Relaxed crystal structures

ZrMo2O8 (C2/m), relaxed in vdW-DF-cx:
{"group": "C2/m", "cell": {"a": 9.748, "b": 6.034, "c": 5.594, "beta": 95.19}, "sites": [["Zr", "2a", 0, 0, 0], ["Mo", "4i", 0.3496, 0, 0.3118], ["O", "4i", 0.1656, 0, 0.2683], ["O", "4i", 0.3878, 0, 0.6196], ["O", "8j", 0.102, 0.2444, 0.824]]}

Mg3MoO6 (R3), relaxed in vdW-DF-cx:
{"group": "R3", "cell": {"a": 5.147, "c": 13.833}, "sites": [["Mg", "3a", 0, 0, 0], ["Mg", "3a", 0, 0, 0.2166], ["Mg", "3a", 0, 0, 0.5045], ["Mo", "3a", 0, 0, 0.7083], ["O", "9b", 0.0345, 0.3332, 0.7742], ["O", "9b", 0.0458, 0.6741, 0.2802]]}

Mg3MoO6 (R-3), relaxed in vdW-DF-cx:
{"group": "R-3", "cell": {"a": 8.642, "c": 10.134}, "sites": [["Mo", "3a", 0, 0, 0], ["Mo", "3b", 0, 0, 0.5], ["Mg", "18f", 0.0431, 0.2705, 0.2057], ["O", "18f", 0.0229, 0.1967, 0.3968], ["O", "18f", 0.1866, 0.1653, 0.1137]]}

SrMoO4 (I41/a), relaxed in vdW-DF-cx:
{"group": "I4_1/a", "origin": 2, "cell": {"a": 5.395, "c": 11.951}, "sites": [["Sr", "4a", 0, 0.25, 0.125], ["Mo", "4b", 0, 0.25, 0.625], ["O", "16f", 0.1395, 0.0125, 0.7071]]}

ZrMoO4 (I41/amd), relaxed in vdW-DF-cx:
{"group": "I4_1/amd", "origin": 2, "cell": {"a": 4.992, "c": 10.001}, "sites": [["Zr", "4a", 0, 0.75, 0.125], ["Mo", "4b", 0, 0.25, 0.375], ["O", "16f", 0.2575, 0, 0]]}

ZrMoO4 (C2/m), relaxed in vdW-DF-cx:
{"group": "C2/m", "cell": {"a": 9.1, "b": 6.137, "c": 4.914, "beta": 95.07}, "sites": [["Mo", "4g", 0, 0.3026, 0], ["Zr", "4i", 0.1904, 0, 0.4661], ["O", "8j", 0.1755, 0.2902, 0.2631], ["O", "4i", 0.4002, 0, 0.2421], ["O", "4i", 0.0438, 0, 0.7655]]}

GeMoO2 (R-3m), relaxed in vdW-DF-cx:
{"group": "R-3m", "cell": {"a": 2.794, "c": 20.845}, "sites": [["Ge", "3a", 0, 0, 0], ["Mo", "3b", 0, 0, 0.5], ["O", "6c", 0, 0, 0.1022]]}

GeMoO2 (Cmce), relaxed in vdW-DF-cx:
{"group": "Cmce", "cell": {"a": 14.861, "b": 5.307, "c": 5.314}, "sites": [["Ge", "8d", 0.2089, 0, 0], ["Mo", "8d", 0.426, 0, 0], ["O", "16g", 0.1032, 0.1711, 0.1719]]}

BaMoO4 (I41/a), relaxed in vdW-DF-cx:
{"group": "I4_1/a", "origin": 2, "cell": {"a": 5.585, "c": 12.694}, "sites": [["Ba", "4a", 0, 0.25, 0.125], ["Mo", "4b", 0, 0.25, 0.625], ["O", "16f", 0.1232, 0.0161, 0.7032]]}
